Relaxed point defects in MgSiN2 (Pna21)

Each is one defect in a periodic cell, named by the atoms that it adds and removes. Nearby atoms may have rearranged, and its site needn't be the most stable one. Unless it was free, the lattice is the bulk crystal's, which may come from another functional.

One interstitial Zn atom (Mg16N32Si16Zn), relaxed in r2SCAN with the lattice free:
65
Lattice="-5.2738 -6.5051 -5.0703 -5.2627 6.5174 -5.098 5.2557 -6.496 -5.0629" pbc="T T T"
N -4.702 -5.472 -12.98
Mg -3.085 -8.951 -12.662
Si -5.667 -4.018 -12.589
Si -3.022 -5.783 -12.418
N -5.526 -3.817 -10.868
N -2.992 -6.018 -10.73
N -0.576 -0.999 -10.581
N -3.255 -8.813 -10.524
N -0.621 -7.548 -10.5
N -8.456 -2.215 -10.494
N -5.837 -0.976 -10.546
N -3.211 -2.19 -10.367
Mg -2.179 -4.101 -10.248
Mg -4.917 -5.703 -10.131
Si -4.945 -2.397 -10.064
Si -7.53 -0.781 -10.101
Si -2.241 -0.735 -10.078
Si -2.303 -7.427 -10.039
N -5.108 -2.629 -8.353
N -2.325 -0.488 -8.366
N 0.297 -9.127 -8.303
N -2.412 -7.21 -8.329
N 0.239 -2.595 -8.327
N -7.64 -0.573 -8.324
N -4.732 -5.492 -8.035
N 0.557 -5.497 -8.046
N -2.083 -4.281 -8
N -4.703 1.028 -7.972
N -2.061 2.303 -8.015
Mg -3.125 -2.336 -7.91
Mg -0.486 -7.293 -7.605
Si -3.043 -5.773 -7.627
Si 2.237 -5.687 -7.578
Si -5.68 -4.069 -7.569
Si -0.336 -4.067 -7.609
Mg -0.45 -0.786 -7.569
Mg -3.136 -8.966 -7.537
Mg -5.702 -0.806 -7.544
Si -2.988 0.879 -7.539
N -7.365 2.242 -7.408
Si -5.625 2.442 -7.448
Mg 2.198 -8.759 -7.327
N -2.9 -6.008 -5.934
Mg -2.279 -3.934 -5.857
N -0.242 -3.883 -5.867
N 2.345 -5.899 -5.831
N -5.595 -3.859 -5.847
N -3.308 -2.001 -5.824
N -2.818 0.708 -5.808
N -5.398 2.635 -5.728
N -0.594 -1.045 -5.454
Mg -4.786 -5.682 -5.143
Mg 3.053 -4.068 -5.059
Si -4.842 -2.472 -5.081
Si -2.296 -0.792 -5.094
Mg -4.781 0.754 -5.084
Mg 0.396 -5.677 -5.029
Si 0.323 -2.484 -5.005
Mg -2.197 2.501 -5.047
Si -4.869 4.096 -4.996
Zn -3.306 -4.062 -3.854
N -2.417 -0.625 -3.32
N 0.193 -2.685 -3.247
N -2.087 2.222 -2.96
Mg -0.463 -0.808 -2.582
